Relaxed structures: Pm-3m TmTl(111) on P-3m1 ThCu2P2(0001)

4 cells of TmTl(111) on 7 of ThCu2P2(0001), with [1-10] along [5-4-10]; the film is strained by +0.9% and +0.9% in the plane and −0.4% along its normal. The learned potential PET-MAD placed the film on the substrate, for up to three pairs of terminations. DFT then relaxed up to 6 Å on each side of the interface, with the rest of the substrate held and the rest of the film rigid, and the same atoms of each slab alone.

The interface (56 Cu, 56 P, 28 Th, 24 Tl and 24 Tm atoms), relaxed in r2SCAN+rVV10:
188
Lattice="-1.9989 10.3867 0 -7.9957 -6.9245 0 0 0 51.2" pbc="T T F"
Cu -7.999 -2.31 6.893
Cu -4.002 -2.31 6.893
Cu -6 1.153 6.893
Cu -2.003 1.152 6.893
Cu -7.999 4.615 6.893
Cu -4.002 4.615 6.893
Cu -2.003 8.077 6.893
P -8 -4.617 7.112
P -6.001 -1.155 7.112
P -2.003 -1.155 7.112
P -8 2.307 7.112
P -4.002 2.308 7.112
P -6.001 5.77 7.112
P -2.003 5.77 7.112
Th -6.001 -3.463 8.899
Th -8 0 8.899
Th -4.002 0 8.899
Th -0.004 0 8.899
Th -6.001 3.462 8.899
Th -2.003 3.462 8.899
Th -4.002 6.924 8.899
P -7.997 -2.308 10.627
P -3.999 -2.308 10.627
P -5.998 1.154 10.627
P -2.001 1.154 10.627
P -7.997 4.616 10.627
P -3.999 4.616 10.627
P -2.001 8.079 10.627
Cu -7.996 -4.616 11.267
Cu -5.997 -1.154 11.267
Cu -1.999 -1.154 11.267
Cu -7.996 2.308 11.267
Cu -3.998 2.308 11.267
Cu -5.997 5.77 11.267
Cu -1.999 5.77 11.267
Cu -7.996 -2.308 13.026
Cu -3.998 -2.308 13.026
Cu -5.997 1.154 13.026
Cu -1.999 1.154 13.026
Cu -7.996 4.616 13.026
Cu -3.998 4.616 13.026
Cu -1.999 8.078 13.026
P -7.996 -4.616 13.642
P -5.997 -1.154 13.642
P -1.999 -1.154 13.642
P -7.996 2.308 13.642
P -3.998 2.308 13.642
P -5.997 5.77 13.642
P -1.999 5.77 13.642
Th -5.997 -3.462 15.384
Th -7.996 0 15.384
Th -3.998 0 15.384
Th 0 0 15.384
Th -5.997 3.462 15.384
Th -1.999 3.462 15.384
Th -3.998 6.925 15.384
P -7.996 -2.308 17.126
P -3.998 -2.308 17.126
P -5.997 1.154 17.126
P -1.999 1.154 17.126
P -7.996 4.616 17.126
P -3.998 4.616 17.126
P -1.999 8.078 17.126
Cu -7.996 -4.616 17.742
Cu -5.997 -1.154 17.742
Cu -1.999 -1.154 17.742
Cu -7.996 2.308 17.742
Cu -3.998 2.308 17.742
Cu -5.997 5.77 17.742
Cu -1.999 5.77 17.742
Cu -7.996 -2.308 19.501
Cu -3.998 -2.308 19.501
Cu -5.997 1.154 19.501
Cu -1.999 1.154 19.501
Cu -7.996 4.616 19.501
Cu -3.998 4.616 19.501
Cu -1.999 8.078 19.501
P -7.996 -4.616 20.117
P -5.997 -1.154 20.117
P -1.999 -1.154 20.117
P -7.996 2.308 20.117
P -3.998 2.308 20.117
P -5.997 5.77 20.117
P -1.999 5.77 20.117
Th -5.997 -3.462 21.859
Th -7.996 0 21.859
Th -3.998 0 21.859
Th 0 0 21.859
Th -5.997 3.462 21.859
Th -1.999 3.462 21.859
Th -3.998 6.925 21.859
P -7.996 -2.308 23.601
P -3.998 -2.308 23.601
P -5.997 1.154 23.601
P -1.999 1.154 23.601
P -7.996 4.616 23.601
P -3.998 4.616 23.601
P -1.999 8.078 23.601
Cu -7.996 -4.616 24.217
Cu -5.997 -1.154 24.217
Cu -1.999 -1.154 24.217
Cu -7.996 2.308 24.217
Cu -3.998 2.308 24.217
Cu -5.997 5.77 24.217
Cu -1.999 5.77 24.217
Cu -8.199 -2.43 25.977
Cu -4.212 -2.432 25.972
Cu -6.205 1.024 25.987
Cu -2.217 1.027 25.978
Cu -8.2 4.479 25.977
Cu -4.21 4.477 25.972
Cu -2.2 7.953 25.974
P -8.198 -4.742 26.557
P -6.208 -1.271 26.596
P -2.207 -1.273 26.576
P -8.184 2.183 26.596
P -4.207 2.17 26.596
P -6.2 5.639 26.575
P -2.197 5.645 26.575
Th -6.204 -3.589 28.305
Th -8.219 -0.111 28.34
Th -4.195 -0.147 28.336
Th -0.197 -0.114 28.303
Th -2.19 3.335 28.302
Th -6.176 3.357 28.341
Th -4.196 6.8 28.298
P -6.199 1.026 30.145
P -8.191 -2.461 30.186
P -4.293 -2.493 30.167
P -2.188 1.045 30.189
P -4.101 4.438 30.173
P -8.218 4.497 30.189
P -2.21 8.063 30.179
Cu -2.35 -1.381 30.492
Cu -6.03 5.571 30.516
Cu -2.212 5.826 30.513
Cu -8.196 -4.747 30.651
Cu -6.22 -1.303 30.761
Cu -8.203 2.211 30.755
Cu -4.181 2.172 30.77
Tm -5.933 -3.946 32.242
Tm -0.665 -0.184 32.244
Tm -2.029 3.737 32.233
Tl -4.224 6.805 32.602
Tm -6.211 1.008 32.771
Tl -7.374 -1.656 33.47
Tl -3.314 1.357 33.471
Tl -7.954 3.344 33.461
Tm -4.013 -1.534 34.237
Tm -5.093 4.214 34.175
Tm -1.554 7.313 34.188
Tm -8.209 -4.752 34.636
Tl -5.13 -4.128 35.512
Tl -1.193 -0.775 35.532
Tl -2.285 4.529 35.511
Tl -6.214 1.042 35.73
Tm -7.212 -1.806 36.597
Tm -3.253 1.59 36.608
Tm -8.159 3.323 36.6
Tm -4.205 6.794 36.645
Tl -8.205 -4.722 37.662
Tl -4.207 -1.26 37.662
Tl -9.204 0.471 37.662
Tl -5.206 3.933 37.662
Tm -5.206 -4.145 38.728
Tm -1.208 -0.683 38.728
Tm -6.206 1.048 38.728
Tm -2.208 4.51 38.728
Tl -7.204 -1.835 39.855
Tl -3.206 1.627 39.855
Tl -8.204 3.358 39.855
Tl -4.206 6.82 39.855
Tm -8.21 -4.723 40.906
Tm -4.212 -1.261 40.906
Tm -9.209 0.47 40.906
Tm -5.211 3.932 40.906
Tl -5.213 -4.145 42.256
Tl -1.215 -0.682 42.256
Tl -6.212 1.049 42.256
Tl -2.214 4.511 42.256
Tm -7.209 -1.836 43.141
Tm -3.211 1.626 43.141
Tm -8.208 3.357 43.141
Tm -4.21 6.819 43.141
Tl -8.204 -4.719 44.096
Tl -4.207 -1.256 44.096
Tl -9.204 0.475 44.096
Tl -5.206 3.937 44.096

The strained slab of Pm-3m TmTl(111) alone (24 Tl and 24 Tm atoms), relaxed in r2SCAN+rVV10:
48
Lattice="-1.9989 10.3867 0 -7.9957 -6.9245 0 0 0 25.6" pbc="T T F"
Tm -5.225 -4.207 7.129
Tm -1.23 -0.748 7.127
Tm -6.227 0.984 7.125
Tm -2.229 4.449 7.129
Tl -7.226 -1.901 7.53
Tl -3.228 1.562 7.527
Tl -8.226 3.293 7.525
Tl -4.228 6.755 7.535
Tm -8.224 -4.785 8.89
Tm -4.227 -1.317 8.895
Tm -9.221 0.414 8.894
Tm -5.227 3.869 8.892
Tl -5.222 -4.199 10.129
Tl -1.223 -0.734 10.129
Tl -6.222 0.997 10.129
Tl -2.222 4.457 10.13
Tm -7.218 -1.888 11.104
Tm -3.22 1.576 11.105
Tm -8.218 3.307 11.106
Tm -4.22 6.768 11.103
Tl -8.211 -4.76 12.197
Tl -4.214 -1.298 12.197
Tl -9.211 0.433 12.197
Tl -5.213 3.896 12.197
Tm -5.213 -4.183 13.264
Tm -1.215 -0.721 13.264
Tm -6.213 1.01 13.264
Tm -2.215 4.473 13.264
Tl -7.211 -1.873 14.39
Tl -3.213 1.589 14.39
Tl -8.211 3.32 14.39
Tl -4.213 6.783 14.39
Tm -8.217 -4.761 15.441
Tm -4.219 -1.299 15.441
Tm -9.216 0.432 15.441
Tm -5.218 3.895 15.441
Tl -5.22 -4.182 16.791
Tl -1.222 -0.72 16.791
Tl -6.219 1.011 16.791
Tl -2.221 4.473 16.791
Tm -7.215 -1.874 17.676
Tm -3.218 1.588 17.676
Tm -8.215 3.319 17.676
Tm -4.217 6.782 17.676
Tl -8.211 -4.756 18.632
Tl -4.213 -1.294 18.632
Tl -9.211 0.437 18.632
Tl -5.213 3.899 18.632

The interface (56 Cu, 56 P, 28 Th, 24 Tl and 24 Tm atoms), relaxed in r2SCAN+rVV10:
188
Lattice="-1.9989 10.3867 0 -7.9957 -6.9245 0 0 0 50.4" pbc="T T F"
Cu -7.999 -2.31 6.566
Cu -4.002 -2.31 6.566
Cu -6 1.153 6.566
Cu -2.003 1.152 6.566
Cu -7.999 4.615 6.566
Cu -4.002 4.615 6.566
Cu -2.003 8.077 6.566
P -8 -4.617 6.785
P -6.001 -1.155 6.785
P -2.003 -1.155 6.785
P -8 2.307 6.785
P -4.002 2.308 6.785
P -6.001 5.77 6.785
P -2.003 5.77 6.785
Th -6.001 -3.463 8.572
Th -8 0 8.572
Th -4.002 0 8.572
Th -0.004 0 8.572
Th -6.001 3.462 8.572
Th -2.003 3.462 8.572
Th -4.002 6.924 8.572
P -7.997 -2.308 10.3
P -3.999 -2.308 10.3
P -5.998 1.154 10.3
P -2.001 1.154 10.3
P -7.997 4.616 10.3
P -3.999 4.616 10.3
P -2.001 8.079 10.3
Cu -7.996 -4.616 10.94
Cu -5.997 -1.154 10.94
Cu -1.999 -1.154 10.94
Cu -7.996 2.308 10.94
Cu -3.998 2.308 10.94
Cu -5.997 5.77 10.94
Cu -1.999 5.77 10.94
Cu -7.996 -2.308 12.698
Cu -3.998 -2.308 12.698
Cu -5.997 1.154 12.698
Cu -1.999 1.154 12.698
Cu -7.996 4.616 12.698
Cu -3.998 4.616 12.698
Cu -1.999 8.078 12.698
P -7.996 -4.616 13.314
P -5.997 -1.154 13.314
P -1.999 -1.154 13.314
P -7.996 2.308 13.314
P -3.998 2.308 13.314
P -5.997 5.77 13.314
P -1.999 5.77 13.314
Th -5.997 -3.462 15.057
Th -7.996 0 15.057
Th -3.998 0 15.057
Th 0 0 15.057
Th -5.997 3.462 15.057
Th -1.999 3.462 15.057
Th -3.998 6.925 15.057
P -7.996 -2.308 16.799
P -3.998 -2.308 16.799
P -5.997 1.154 16.799
P -1.999 1.154 16.799
P -7.996 4.616 16.799
P -3.998 4.616 16.799
P -1.999 8.078 16.799
Cu -7.996 -4.616 17.415
Cu -5.997 -1.154 17.415
Cu -1.999 -1.154 17.415
Cu -7.996 2.308 17.415
Cu -3.998 2.308 17.415
Cu -5.997 5.77 17.415
Cu -1.999 5.77 17.415
Cu -7.996 -2.308 19.174
Cu -3.998 -2.308 19.174
Cu -5.997 1.154 19.174
Cu -1.999 1.154 19.174
Cu -7.996 4.616 19.174
Cu -3.998 4.616 19.174
Cu -1.999 8.078 19.174
P -7.996 -4.616 19.79
P -5.997 -1.154 19.79
P -1.999 -1.154 19.79
P -7.996 2.308 19.79
P -3.998 2.308 19.79
P -5.997 5.77 19.79
P -1.999 5.77 19.79
Th -5.997 -3.462 21.532
Th -7.996 0 21.532
Th -3.998 0 21.532
Th 0 0 21.532
Th -5.997 3.462 21.532
Th -1.999 3.462 21.532
Th -3.998 6.925 21.532
P -7.996 -2.308 23.274
P -3.998 -2.308 23.274
P -5.997 1.154 23.274
P -1.999 1.154 23.274
P -7.996 4.616 23.274
P -3.998 4.616 23.274
P -1.999 8.078 23.274
Cu -7.996 -4.616 23.89
Cu -5.997 -1.154 23.89
Cu -1.999 -1.154 23.89
Cu -7.996 2.308 23.89
Cu -3.998 2.308 23.89
Cu -5.997 5.77 23.89
Cu -1.999 5.77 23.89
Cu -7.972 4.601 25.649
Cu -7.964 -2.304 25.657
Cu -3.969 -2.295 25.651
Cu -5.963 1.147 25.655
Cu -1.966 1.152 25.672
Cu -3.946 4.612 25.651
Cu -1.96 8.077 25.656
P -5.961 5.768 26.24
P -7.971 -4.626 26.263
P -5.975 -1.143 26.273
P -1.968 -1.142 26.264
P -7.967 2.287 26.274
P -3.95 2.304 26.266
P -1.948 5.773 26.273
Th -5.966 -3.462 27.964
Th -3.982 0.009 28.018
Th -9.963 3.445 28.015
Th -5.962 3.459 27.963
Th -1.949 3.468 28.014
Th -3.965 6.926 27.963
Th -7.962 -0.001 28.064
P -3.983 -2.38 29.84
P -7.891 4.633 29.836
P -4.018 4.669 29.835
P -7.916 -2.373 29.929
P -5.935 1.226 29.931
P -1.967 1.156 29.926
P -2.046 8.066 29.926
Cu -7.968 -4.706 30.221
Cu -2.039 -1.101 30.228
Cu -3.885 2.346 30.23
Cu -5.972 -1.111 30.288
Cu -8.002 2.279 30.278
Cu -1.928 5.749 30.282
Cu -5.963 5.77 30.298
Tm -6.077 -3.544 31.988
Tm -5.843 3.396 31.987
Tm -3.974 7.069 31.993
Tl -7.984 -0.023 32.188
Tl -4.254 -1.048 32.415
Tl -8.903 3.755 32.407
Tl -2.756 4.234 32.424
Tm -1.967 1.158 32.74
Tl -5.962 5.792 34.122
Tl -8.423 -3.058 34.256
Tl -5.086 1.144 34.264
Tl -2.424 8.922 34.265
Tm -6.82 -5.461 35.202
Tm -3.297 -1.682 35.214
Tm -7.991 0.035 35.214
Tm -3.782 3.724 35.218
Tl -1.955 1.17 36.184
Tl -6.041 -2.377 36.334
Tl -6.838 2.901 36.336
Tl -3.04 6.487 36.295
Tm -4.965 0.592 37.358
Tm -0.968 4.054 37.358
Tm -5.965 5.785 37.358
Tm -1.967 9.248 37.358
Tl -6.964 -5.178 38.424
Tl -2.966 -1.716 38.424
Tl -7.964 0.015 38.424
Tl -3.966 3.477 38.424
Tm -5.966 -2.298 39.574
Tm -1.969 1.164 39.574
Tm -6.966 2.895 39.574
Tm -2.968 6.357 39.574
Tl -4.968 0.59 40.562
Tl -0.97 4.052 40.562
Tl -5.967 5.783 40.562
Tl -1.969 9.245 40.562
Tm -6.966 -5.181 41.762
Tm -2.969 -1.719 41.762
Tm -7.966 0.012 41.762
Tm -3.968 3.475 41.762
Tl -5.964 -2.293 43.147
Tl -1.966 1.17 43.147
Tl -6.963 2.901 43.147
Tl -2.966 6.363 43.147
Tm -4.965 0.592 43.647
Tm -0.967 4.054 43.647
Tm -5.965 5.785 43.647
Tm -1.967 9.247 43.647

The strained slab of Pm-3m TmTl(111) alone (24 Tl and 24 Tm atoms), relaxed in r2SCAN+rVV10:
48
Lattice="-1.9989 10.3867 0 -7.9957 -6.9245 0 0 0 25.6" pbc="T T F"
Tl -6.955 -5.147 7.092
Tl -2.957 -1.684 7.092
Tl -7.954 0.047 7.092
Tl -3.957 3.51 7.092
Tm -5.965 -2.288 8.214
Tm -1.968 1.174 8.214
Tm -6.964 2.905 8.214
Tm -2.966 6.368 8.214
Tl -4.968 0.591 8.971
Tl -0.97 4.054 8.97
Tl -5.966 5.785 8.97
Tl -1.969 9.248 8.971
Tm -6.962 -5.168 10.251
Tm -2.964 -1.706 10.251
Tm -7.962 0.025 10.251
Tm -3.963 3.487 10.251
Tl -5.962 -2.282 11.35
Tl -1.964 1.18 11.35
Tl -6.961 2.911 11.35
Tl -2.963 6.373 11.35
Tm -4.963 0.599 12.338
Tm -0.965 4.061 12.338
Tm -5.962 5.792 12.338
Tm -1.964 9.255 12.338
Tl -6.961 -5.171 13.405
Tl -2.964 -1.709 13.405
Tl -7.961 0.022 13.405
Tl -3.963 3.484 13.405
Tm -5.964 -2.291 14.555
Tm -1.966 1.171 14.555
Tm -6.963 2.902 14.555
Tm -2.965 6.364 14.555
Tl -4.965 0.597 15.542
Tl -0.967 4.059 15.542
Tl -5.964 5.79 15.542
Tl -1.966 9.252 15.542
Tm -6.964 -5.174 16.743
Tm -2.966 -1.712 16.743
Tm -7.963 0.019 16.743
Tm -3.965 3.482 16.743
Tl -5.961 -2.286 18.128
Tl -1.963 1.177 18.128
Tl -6.96 2.908 18.128
Tl -2.963 6.37 18.128
Tm -4.962 0.599 18.627
Tm -0.964 4.061 18.627
Tm -5.962 5.792 18.627
Tm -1.964 9.255 18.627
